Relaxed structures from a DFT study of an O vacancy near the interface of amorphous Al2O3 on ZnO(11-20)

They can include metastable forms and reference structures, such as a clean host or a free molecule. Learned potentials proposed many of the starting structures, and made any amorphous part.

A reaction's end (Al50HO138Zn64, charge +1), relaxed in r2SCAN:
253
Lattice="11.2082 0 0 0 10.4233 0 0 0 24.4161" pbc="T T T"
Zn 7.514 2.714 0.268
O 3.935 7.178 0.53
O 9.675 1.748 0.603
Zn 3.826 5.176 0.627
O 7.555 10.064 0.608
Zn 9.549 10.214 0.596
Zn 1.856 2.634 0.805
O 1.863 4.635 0.77
O 7.544 4.602 0.774
Zn 1.978 7.93 0.777
Zn 7.624 7.943 0.832
O 1.99 9.829 0.83
Zn 3.737 0.088 0.937
O 3.776 2.098 0.862
Zn 9.3 5.257 0.937
O 9.459 7.29 0.85
O 6.711 2.097 2.23
Zn 6.722 0.143 2.312
Zn 10.336 2.545 2.265
O 4.719 4.674 2.311
Zn 6.628 5.23 2.301
Zn 4.813 7.828 2.262
Zn 1.022 0 2.366
O 1.03 1.989 2.41
Zn 4.872 2.705 2.408
O 10.401 4.543 2.391
O 6.673 7.228 2.389
Zn 10.47 7.834 2.434
O 4.868 9.817 2.352
O 10.372 9.79 2.359
Zn 1.031 5.25 2.475
O 1.116 7.202 2.451
Zn 7.614 2.65 3.869
O 3.905 7.238 3.933
O 7.604 9.823 3.929
Zn 3.896 0.012 3.961
Zn 9.475 0.014 3.969
O 3.897 1.998 3.972
O 9.472 1.992 3.952
Zn 2.015 2.6 3.996
O 2.011 4.582 4.029
O 7.582 4.624 3.985
Zn 9.459 5.203 4.001
Zn 3.859 5.26 3.968
O 9.479 7.183 4.02
Zn 7.616 7.84 3.988
Zn 2.035 7.865 4.038
O 2.022 9.834 4.004
Zn 1.081 0.006 5.611
Zn 6.708 0.039 5.553
O 1.087 1.985 5.629
O 6.721 2.025 5.561
Zn 4.838 2.623 5.573
Zn 10.422 2.594 5.562
O 4.821 4.607 5.577
O 10.4 4.577 5.624
Zn 1.062 5.208 5.632
Zn 6.69 5.211 5.593
O 6.698 7.196 5.643
Zn 4.832 7.847 5.556
Zn 10.434 7.824 5.607
O 4.847 9.819 5.575
O 10.418 9.802 5.598
O 1.095 7.189 5.652
Zn 3.904 0.017 7.178
O 3.94 1.998 7.214
O 9.496 1.977 7.21
Zn 2.054 2.583 7.232
Zn 7.639 2.637 7.176
O 2.031 4.564 7.229
Zn 3.865 5.21 7.177
O 3.935 7.196 7.209
O 9.479 7.17 7.226
Zn 7.636 7.821 7.237
O 2.047 9.788 7.212
O 7.642 9.766 7.165
Zn 9.51 10.414 7.235
Zn 9.504 5.191 7.25
Zn 2.049 7.814 7.255
O 7.575 4.658 7.354
Zn 6.468 5.822 8.539
O 6.766 1.934 8.806
Zn 10.488 2.519 8.819
Zn 4.932 2.66 8.785
O 10.464 4.505 8.834
O 4.915 4.656 8.794
Zn 4.904 7.814 8.812
Zn 10.475 7.767 8.809
O 10.456 9.735 8.834
O 4.87 9.752 8.763
Zn 1.103 10.396 8.832
Zn 6.726 10.389 8.788
O 1.158 1.951 8.876
Zn 1.123 5.145 8.867
O 1.124 7.13 8.875
H 7.727 4.338 9.281
O 7.795 4.361 10.257
Zn 7.601 7.652 10.289
O 7.68 9.616 10.322
O 9.632 1.766 10.444
O 4.015 1.969 10.374
Zn 7.769 2.307 10.43
Zn 3.917 5.156 10.423
O 3.961 7.138 10.395
O 9.497 7.064 10.381
O 2.057 9.722 10.393
Zn 3.896 10.408 10.352
Zn 2.131 2.543 10.498
O 2.063 4.538 10.477
Zn 9.676 5.102 10.527
Zn 2.085 7.762 10.465
Zn 9.577 10.185 10.555
O 4.92 9.724 11.885
Zn 10.672 2.324 12.02
O 4.928 4.5 12.047
Zn 6.798 5.073 11.996
Zn 4.87 7.742 12.044
O 1.343 1.765 12.148
O 6.798 1.774 12.052
Zn 4.899 2.471 12.069
O 10.574 4.31 12.071
Zn 10.449 7.594 12.061
Zn 6.809 10.158 12.074
Zn 1.192 5.083 12.227
O 6.731 7.037 12.159
O 1.217 7.141 12.22
O 10.544 9.564 12.192
Zn 1.213 10.223 12.151
O 8.043 4.084 13.01
O 9.21 6.458 13.133
O 8.104 9.212 13.131
O 2.684 9.385 13.196
O 9.32 1.502 13.399
O 3.759 1.589 13.377
Al 7.78 2.42 13.425
O 2.497 4.144 13.357
O 3.761 6.76 13.37
Al 7.858 7.522 13.533
Al 4.17 10.302 13.49
Al 9.684 4.796 13.624
Al 4.023 5.005 13.565
Al 2.295 7.738 13.574
Al 2.204 2.378 13.784
Al 9.597 9.905 13.896
O 0.568 2.863 14.345
O 0.206 5.532 14.337
O 5.582 9.951 14.4
O 11.105 0.233 14.598
Al 10.401 1.918 14.835
O 6.8 1.992 14.811
O 4.929 4.212 14.832
O 9.932 8.291 14.803
O 9.487 3.687 15.05
O 1.371 8.105 15.086
Al 11.156 7.054 15.162
Al 1.269 4.332 15.305
O 7.507 7.291 15.283
Al 6.794 0.255 15.373
O 8.555 10.357 15.488
O 2.43 0.372 15.693
O 2.516 2.977 15.746
O 2.727 5.536 15.692
Al 0.998 9.845 15.712
Al 6.164 3.204 15.948
Al 3.785 4.143 16.237
O 6.868 4.843 16.243
Al 8.953 7.774 16.25
O 4.962 7.703 16.313
Al 6.293 6.514 16.404
O 10.118 1.805 16.591
O 10.288 6.641 16.636
Al 9.942 3.563 16.769
Al 3.168 1.494 16.855
O 4.651 2.668 16.904
O 0.338 4.356 16.862
Al 3.43 6.732 16.973
O 6.326 0.071 17.052
Al 9.439 0.162 17.08
O 11.092 9.724 17.204
O 7.274 2.738 17.352
O 4.541 5.359 17.452
O 8.688 8.787 17.648
Al 5.019 9.113 17.621
O 1.718 6.812 17.725
O 3.923 0.052 17.844
Al 7.415 4.575 17.913
Al 0.168 5.905 17.985
O 7.195 6.583 17.977
O 9.182 4.427 18.142
Al 7.018 1.251 18.227
O 2.151 1.611 18.427
O 3.876 7.875 18.407
O 8.67 0.723 18.617
O 2.77 4.164 18.881
Al 7.583 8.084 18.863
Al 11.107 9.038 18.868
Al 4.495 4.507 19.04
Al 1.316 3.054 19.114
O 10.678 7.315 19.124
Al 2.354 7.653 19.149
O 6.138 9.104 19.137
Al 2.829 0.15 19.198
O 6.251 4.176 19.229
O 1.634 9.25 19.307
O 10.859 2.383 19.368
O 0.375 4.75 19.399
Al 9.958 3.947 19.74
O 6.277 1.474 19.912
Al 9.674 1.261 20.087
O 10.384 9.953 20.204
O 8.632 2.777 20.31
Al 5.722 10.255 20.446
Al 6.957 3.135 20.515
O 2.17 6.648 20.497
O 8.145 7.728 20.491
Al 9.794 6.962 20.644
Al 2.323 4.813 20.685
O 3.915 10.312 20.659
O 4.187 4.74 20.79
O 1.76 3.048 20.885
O 9.468 5.231 20.904
O 6.868 4.383 21.805
O 11.024 7.626 21.779
O 6.637 9.655 21.841
O 1.377 0.174 22.042
O 10.13 1.187 21.984
Al 10.872 9.943 21.971
Al 5.278 5.088 22.114
Al 7.096 7.787 22.118
Al 1.643 1.98 22.222
O 5.45 6.849 22.153
Al 1.597 7.1 22.155
Al 3.135 10.121 22.343
O 1.832 5.278 22.381
Al 8.639 4.944 22.496
O 2.926 8.281 22.545
O 3.298 1.587 22.736
O 8.467 6.788 22.789
O 8.767 3.312 23.134
Al 10.108 2.28 23.384
Al 4.572 7.929 23.416
O 0.668 2.786 23.514
O 4.625 4.182 23.518
O 10.159 9.226 23.451
O 10.295 5.324 23.605
Al 10.218 7.363 23.559
O 4.511 9.818 23.584
Al 6.357 10.168 23.614
O 6.121 1.58 23.652
Al 4.551 2.405 23.685
Al 0.839 5.081 23.784
O 6.387 8.254 23.818
O 0.868 6.992 23.93

A reaction's end (Al50HO138Zn64, charge +1), relaxed in r2SCAN:
253
Lattice="11.2082 0 0 0 10.4233 0 0 0 24.4161" pbc="T T T"
Zn 7.511 2.716 0.249
O 3.929 7.174 0.518
O 9.68 1.745 0.595
Zn 3.817 5.174 0.613
O 7.555 10.064 0.599
Zn 9.549 10.214 0.597
O 7.539 4.617 0.716
Zn 1.854 2.629 0.797
O 1.858 4.629 0.76
Zn 1.974 7.923 0.774
Zn 7.627 7.941 0.815
O 1.988 9.822 0.826
Zn 3.733 0.085 0.934
O 3.773 2.094 0.853
Zn 9.297 5.254 0.937
O 9.461 7.288 0.852
O 6.714 2.094 2.204
Zn 4.81 7.821 2.246
Zn 6.723 0.139 2.304
Zn 10.336 2.534 2.26
O 4.717 4.663 2.289
Zn 6.623 5.221 2.255
O 4.869 9.809 2.344
O 1.03 1.979 2.4
Zn 4.873 2.696 2.396
O 10.398 4.532 2.379
O 1.111 7.191 2.444
O 6.668 7.219 2.361
Zn 10.468 7.827 2.437
O 10.371 9.783 2.36
Zn 1.021 10.414 2.363
Zn 1.026 5.239 2.466
O 9.471 1.978 3.944
Zn 7.611 2.636 3.853
O 7.58 4.609 3.922
Zn 3.857 5.242 3.946
O 3.896 7.219 3.907
O 7.606 9.808 3.917
Zn 9.475 0.001 3.972
O 3.898 1.98 3.955
Zn 2.019 2.583 3.986
O 2.011 4.564 4.012
Zn 9.454 5.183 3.994
O 9.476 7.166 4.02
Zn 7.616 7.826 3.952
Zn 2.03 7.851 4.029
O 2.019 9.82 4.001
Zn 3.894 10.42 3.953
Zn 6.705 0.004 5.547
O 6.715 1.982 5.529
Zn 10.428 2.58 5.55
Zn 6.675 5.201 5.529
Zn 4.822 7.819 5.529
O 1.09 1.964 5.617
Zn 4.841 2.597 5.561
O 4.81 4.579 5.553
O 10.421 4.561 5.6
Zn 1.079 5.188 5.624
O 1.091 7.17 5.642
O 6.686 7.183 5.596
Zn 10.43 7.796 5.609
O 4.843 9.789 5.564
O 10.416 9.775 5.601
Zn 1.079 10.41 5.609
Zn 7.66 2.59 7.136
Zn 7.653 7.797 7.149
O 9.519 1.945 7.199
O 3.922 1.953 7.187
Zn 2.045 2.569 7.224
O 2.032 4.55 7.231
O 7.632 4.583 7.153
Zn 3.884 5.179 7.169
Zn 9.521 5.161 7.233
O 3.921 7.162 7.176
O 9.478 7.151 7.248
Zn 2.04 7.789 7.244
O 7.639 9.742 7.175
O 2.042 9.764 7.213
Zn 3.906 10.398 7.17
Zn 9.513 10.391 7.238
H 6.617 7.083 8.649
Zn 6.705 5.199 8.733
O 6.76 1.942 8.783
Zn 10.48 2.531 8.81
Zn 4.895 2.585 8.768
O 10.455 4.513 8.841
O 4.863 4.577 8.791
Zn 4.87 7.764 8.761
Zn 10.481 7.775 8.822
O 4.892 9.713 8.755
Zn 1.109 10.385 8.832
Zn 6.741 10.393 8.802
O 1.149 1.94 8.873
Zn 1.115 5.137 8.868
O 1.133 7.125 8.879
O 10.45 9.745 8.86
O 7.653 4.562 10.29
Zn 3.909 10.381 10.34
O 4.002 1.94 10.382
O 9.581 1.859 10.445
Zn 7.73 2.553 10.37
Zn 3.923 5.132 10.43
O 4.015 7.119 10.389
O 9.565 7.074 10.423
O 2.066 9.706 10.393
O 7.689 9.696 10.367
Zn 2.125 2.538 10.489
O 2.062 4.533 10.478
Zn 9.555 5.071 10.503
Zn 2.119 7.745 10.457
Zn 9.592 10.297 10.563
Zn 7.865 7.855 10.822
O 4.927 9.731 11.885
O 6.806 1.847 12.026
Zn 10.661 2.364 12.018
Zn 6.808 5.077 12.008
O 1.329 1.778 12.144
Zn 4.896 2.494 12.062
O 10.549 4.344 12.067
O 4.916 4.515 12.067
Zn 10.52 7.592 12.1
Zn 4.874 7.754 12.061
Zn 1.221 10.233 12.144
Zn 6.794 10.258 12.128
Zn 1.181 5.076 12.216
O 1.255 7.14 12.223
O 10.548 9.58 12.193
O 6.733 7.062 12.264
O 8.041 4.12 13.09
O 8.116 9.205 13.105
O 9.224 6.489 13.162
O 2.688 9.396 13.202
O 9.315 1.517 13.403
O 3.756 1.603 13.371
Al 7.778 2.446 13.423
O 2.49 4.164 13.37
O 3.773 6.777 13.39
Al 4.171 10.319 13.485
Al 9.684 4.812 13.642
Al 4.023 5.02 13.58
Al 7.882 7.538 13.634
Al 2.305 7.749 13.588
Al 2.203 2.394 13.777
Al 9.6 9.922 13.899
O 0.572 2.872 14.347
O 0.208 5.546 14.349
O 5.614 9.988 14.367
O 11.104 0.244 14.603
Al 10.4 1.936 14.84
O 6.8 2.013 14.811
O 4.929 4.229 14.849
O 9.905 8.3 14.829
O 9.516 3.698 15.074
O 1.359 8.12 15.084
Al 11.147 7.066 15.172
Al 1.273 4.343 15.309
Al 6.797 0.285 15.382
O 7.5 7.307 15.351
O 8.552 10.375 15.486
O 2.441 0.376 15.697
O 2.523 2.986 15.749
O 2.73 5.55 15.706
Al 1 9.861 15.717
Al 6.168 3.225 15.952
Al 3.784 4.157 16.251
O 6.877 4.857 16.26
O 4.957 7.726 16.32
Al 8.956 7.768 16.3
Al 6.268 6.512 16.451
O 10.133 1.808 16.599
O 10.297 6.642 16.652
Al 9.963 3.565 16.789
Al 3.171 1.507 16.856
O 4.656 2.687 16.918
O 0.358 4.358 16.882
Al 3.428 6.752 16.982
O 6.324 0.084 17.054
Al 9.443 0.173 17.082
O 11.093 9.727 17.203
O 7.281 2.745 17.353
O 4.563 5.388 17.453
Al 5.019 9.128 17.63
O 1.721 6.83 17.733
O 8.698 8.803 17.676
O 3.926 0.068 17.85
Al 7.431 4.573 17.924
Al 0.179 5.911 17.999
O 7.201 6.594 18.004
Al 7.018 1.262 18.233
O 9.197 4.436 18.154
O 2.147 1.617 18.42
O 3.879 7.89 18.419
O 8.671 0.737 18.617
O 2.779 4.174 18.856
Al 7.582 8.1 18.881
Al 11.103 9.041 18.867
Al 4.503 4.514 19.037
Al 1.321 3.063 19.102
O 10.679 7.317 19.13
O 6.139 9.12 19.141
Al 2.826 0.162 19.199
O 6.258 4.181 19.232
Al 2.358 7.67 19.158
O 1.631 9.263 19.307
O 10.862 2.395 19.368
O 0.39 4.76 19.418
Al 9.965 3.956 19.755
O 6.278 1.485 19.917
Al 9.678 1.268 20.087
O 10.381 9.957 20.2
O 8.636 2.784 20.311
Al 6.961 3.141 20.523
O 2.171 6.657 20.497
O 8.146 7.74 20.504
Al 5.719 10.268 20.452
Al 2.316 4.822 20.673
Al 9.793 6.969 20.651
O 3.912 10.32 20.658
O 4.183 4.749 20.782
O 1.775 3.049 20.87
O 9.467 5.239 20.913
O 6.865 4.389 21.809
O 11.024 7.637 21.779
O 6.635 9.661 21.84
O 1.374 0.177 22.036
O 10.131 1.186 21.978
Al 10.871 9.939 21.968
Al 5.273 5.092 22.108
O 5.447 6.853 22.146
Al 7.093 7.792 22.12
Al 1.642 1.985 22.21
Al 1.594 7.101 22.156
Al 3.13 10.124 22.341
O 1.823 5.278 22.371
Al 8.635 4.948 22.51
O 2.921 8.285 22.542
O 3.293 1.588 22.73
O 8.465 6.796 22.795
O 8.768 3.305 23.119
Al 10.109 2.277 23.377
Al 4.567 7.932 23.409
O 0.666 2.794 23.5
O 4.616 4.181 23.507
O 10.161 9.228 23.453
O 6.117 1.583 23.639
O 10.289 5.323 23.602
Al 10.218 7.365 23.561
O 4.507 9.82 23.579
Al 6.354 10.171 23.61
Al 4.547 2.405 23.677
Al 0.832 5.072 23.774
O 6.379 8.257 23.814
O 0.865 6.987 23.926

A reaction's end (Al50HO138Zn64, charge +1), relaxed in r2SCAN:
253
Lattice="11.2082 0 0 0 10.4233 0 0 0 24.4161" pbc="T T T"
Zn 7.522 2.714 0.262
O 3.943 7.175 0.527
O 9.68 1.746 0.599
Zn 3.832 5.174 0.621
O 7.564 10.063 0.602
Zn 9.558 10.213 0.596
Zn 1.861 2.63 0.8
O 1.871 4.632 0.767
O 7.553 4.605 0.755
Zn 1.989 7.924 0.777
Zn 7.636 7.941 0.819
O 1.999 9.823 0.832
Zn 3.745 0.085 0.934
O 3.78 2.094 0.856
Zn 9.31 5.254 0.934
O 9.471 7.289 0.852
O 6.72 2.096 2.225
Zn 6.733 0.143 2.305
Zn 10.342 2.539 2.26
O 4.732 4.666 2.301
Zn 6.64 5.227 2.287
Zn 4.826 7.821 2.258
O 4.879 9.809 2.345
O 1.036 1.982 2.404
Zn 4.881 2.698 2.398
O 10.412 4.537 2.383
O 6.686 7.225 2.374
Zn 10.487 7.829 2.432
O 10.384 9.785 2.359
Zn 1.032 10.416 2.367
Zn 1.043 5.239 2.475
O 1.131 7.192 2.453
O 9.473 1.985 3.942
Zn 7.615 2.65 3.87
O 3.92 7.218 3.93
O 7.616 9.826 3.921
Zn 9.488 0.008 3.969
O 3.905 1.983 3.959
Zn 2.024 2.581 3.991
O 2.032 4.564 4.024
O 7.591 4.624 3.966
Zn 3.878 5.241 3.958
Zn 9.467 5.198 3.99
O 9.502 7.178 4.023
Zn 7.64 7.843 3.962
Zn 2.051 7.852 4.038
O 2.034 9.82 4.005
Zn 3.908 10.421 3.955
Zn 6.72 0.04 5.546
Zn 10.422 2.578 5.55
Zn 4.854 7.819 5.55
O 1.083 1.963 5.617
O 6.729 2.022 5.565
Zn 4.845 2.592 5.564
O 4.836 4.579 5.575
O 10.442 4.562 5.593
Zn 1.1 5.191 5.631
Zn 6.7 5.23 5.579
O 6.721 7.209 5.607
Zn 10.463 7.811 5.61
O 4.866 9.788 5.559
O 10.428 9.79 5.602
Zn 1.094 10.408 5.614
O 1.126 7.17 5.66
O 3.887 1.895 7.148
Zn 3.888 5.201 7.146
Zn 9.523 0.001 7.234
O 9.492 1.983 7.202
Zn 2.028 2.562 7.224
Zn 7.639 2.67 7.187
O 2.055 4.546 7.249
Zn 9.562 5.167 7.211
O 3.992 7.157 7.234
O 9.501 7.161 7.233
Zn 7.657 7.845 7.187
O 2.042 9.742 7.219
O 7.654 9.781 7.163
Zn 3.912 10.325 7.173
O 7.616 4.677 7.257
Zn 2.089 7.769 7.272
O 6.72 1.946 8.786
Zn 4.807 2.339 8.774
Zn 10.467 2.528 8.82
O 10.444 4.514 8.845
Zn 7.218 5.862 8.764
Zn 5.074 7.7 8.806
Zn 10.485 7.782 8.825
O 4.907 9.68 8.769
Zn 1.105 10.379 8.832
Zn 6.753 10.393 8.798
O 1.138 1.938 8.873
O 4.715 4.403 8.858
Zn 1.104 5.129 8.878
O 1.132 7.112 8.877
O 10.445 9.754 8.854
H 5.674 4.451 8.99
O 7.597 4.603 10.222
O 3.954 1.871 10.425
O 9.545 1.859 10.438
Zn 7.704 2.585 10.356
O 4.017 7.106 10.378
O 9.518 7.074 10.393
O 2.044 9.688 10.393
O 7.686 9.673 10.351
Zn 3.898 10.302 10.364
Zn 2.095 2.519 10.511
O 2.022 4.516 10.498
Zn 9.548 5.072 10.519
Zn 3.849 5.155 10.539
Zn 2.116 7.732 10.454
Zn 7.654 7.74 10.46
Zn 9.564 10.277 10.562
O 4.932 9.721 11.915
O 6.791 1.842 12.003
Zn 10.633 2.349 12.015
Zn 6.792 5.101 11.986
Zn 4.881 2.474 12.078
O 10.524 4.332 12.065
O 4.902 4.501 12.084
Zn 10.461 7.607 12.062
Zn 4.874 7.746 12.066
Zn 1.199 10.223 12.146
Zn 6.809 10.235 12.078
O 1.299 1.765 12.155
Zn 1.145 5.082 12.248
O 1.223 7.144 12.21
O 6.729 7.076 12.216
O 10.524 9.586 12.188
O 8.019 4.114 13.054
O 8.083 9.251 13.148
O 9.21 6.492 13.153
O 2.674 9.392 13.188
O 9.301 1.523 13.401
O 3.737 1.595 13.381
Al 7.756 2.44 13.405
O 2.474 4.151 13.371
O 3.749 6.766 13.372
Al 4.154 10.311 13.509
Al 9.654 4.816 13.632
Al 4 5.013 13.605
Al 7.862 7.558 13.572
Al 2.285 7.746 13.571
Al 2.183 2.379 13.791
Al 9.586 9.932 13.9
O 0.205 5.546 14.33
O 0.557 2.877 14.353
O 5.558 9.97 14.433
O 11.094 0.254 14.598
Al 10.384 1.942 14.838
O 6.79 2 14.799
O 9.919 8.316 14.812
O 4.922 4.209 14.851
O 9.491 3.708 15.063
O 1.357 8.119 15.077
Al 11.142 7.067 15.153
Al 1.269 4.344 15.299
O 7.509 7.316 15.313
Al 6.789 0.27 15.381
O 8.552 10.38 15.502
O 2.426 0.382 15.681
O 2.741 5.544 15.683
Al 0.989 9.86 15.706
O 2.509 2.984 15.759
Al 6.161 3.215 15.945
O 6.868 4.854 16.247
Al 3.78 4.143 16.257
O 4.963 7.707 16.316
Al 8.958 7.792 16.27
Al 6.296 6.523 16.419
O 10.124 1.822 16.598
O 10.292 6.654 16.636
Al 9.951 3.58 16.776
Al 3.165 1.497 16.852
O 4.65 2.669 16.914
O 0.345 4.374 16.862
Al 3.437 6.74 16.976
O 6.327 0.078 17.062
Al 9.443 0.184 17.086
O 11.092 9.737 17.203
O 7.274 2.745 17.347
O 4.541 5.364 17.461
Al 5.022 9.12 17.622
O 1.726 6.817 17.722
O 8.698 8.799 17.67
O 3.917 0.052 17.836
Al 7.419 4.577 17.915
Al 0.175 5.913 17.984
O 7.197 6.59 17.99
O 9.186 4.436 18.148
Al 7.018 1.262 18.23
O 2.148 1.61 18.426
O 3.88 7.883 18.411
O 8.671 0.738 18.621
O 2.775 4.163 18.878
Al 7.584 8.091 18.873
Al 11.104 9.043 18.864
Al 4.5 4.506 19.043
Al 1.32 3.055 19.114
O 10.685 7.318 19.123
Al 2.357 7.658 19.148
O 6.138 9.108 19.141
Al 2.828 0.151 19.194
O 6.256 4.178 19.232
O 1.632 9.253 19.305
O 10.862 2.389 19.372
O 0.381 4.755 19.4
Al 9.963 3.953 19.745
O 6.279 1.481 19.916
Al 9.677 1.267 20.091
O 10.385 9.955 20.203
O 8.637 2.784 20.315
Al 5.724 10.261 20.447
Al 6.962 3.139 20.519
O 2.174 6.651 20.495
O 8.151 7.732 20.498
Al 9.802 6.966 20.642
Al 2.324 4.816 20.682
O 3.916 10.314 20.655
O 4.189 4.742 20.791
O 1.764 3.05 20.884
O 9.473 5.237 20.908
O 6.872 4.386 21.809
O 11.03 7.63 21.778
O 6.641 9.658 21.84
O 1.381 0.174 22.04
O 10.135 1.186 21.984
Al 10.876 9.941 21.968
Al 5.282 5.09 22.112
Al 7.101 7.789 22.118
Al 1.647 1.98 22.219
O 5.454 6.85 22.151
Al 1.603 7.102 22.153
Al 3.139 10.121 22.339
O 1.836 5.281 22.379
Al 8.643 4.947 22.5
O 2.931 8.282 22.544
O 3.302 1.587 22.731
O 8.47 6.791 22.797
O 8.776 3.313 23.131
Al 10.115 2.279 23.382
Al 4.577 7.931 23.413
O 0.674 2.783 23.513
O 4.629 4.181 23.515
O 10.167 9.226 23.451
O 6.127 1.581 23.649
O 10.302 5.326 23.603
Al 10.225 7.364 23.559
O 4.516 9.819 23.579
Al 6.363 10.169 23.611
Al 4.556 2.404 23.68
Al 0.846 5.084 23.783
O 6.39 8.257 23.816
O 0.876 6.993 23.929
